Relaxed crystal structures

AgCuHgSnTe4 (I-4), relaxed in r2SCAN:
{"group": "I-4", "cell": {"a": 6.405, "c": 12.503}, "sites": [["Ag", "2a", 0, 0, 0], ["Cu", "2b", 0, 0, 0.5], ["Hg", "2c", 0, 0.5, 0.25], ["Sn", "2d", 0, 0.5, 0.75], ["Te", "8g", 0.2323, 0.2401, 0.6136]]}

AgCuHgSnTe4 (I-4), relaxed in r2SCANh:
{"group": "I-4", "cell": {"a": 6.374, "c": 12.545}, "sites": [["Ag", "2a", 0, 0, 0], ["Cu", "2b", 0, 0, 0.5], ["Hg", "2c", 0, 0.5, 0.25], ["Sn", "2d", 0, 0.5, 0.75], ["Te", "8g", 0.2321, 0.2413, 0.615]]}
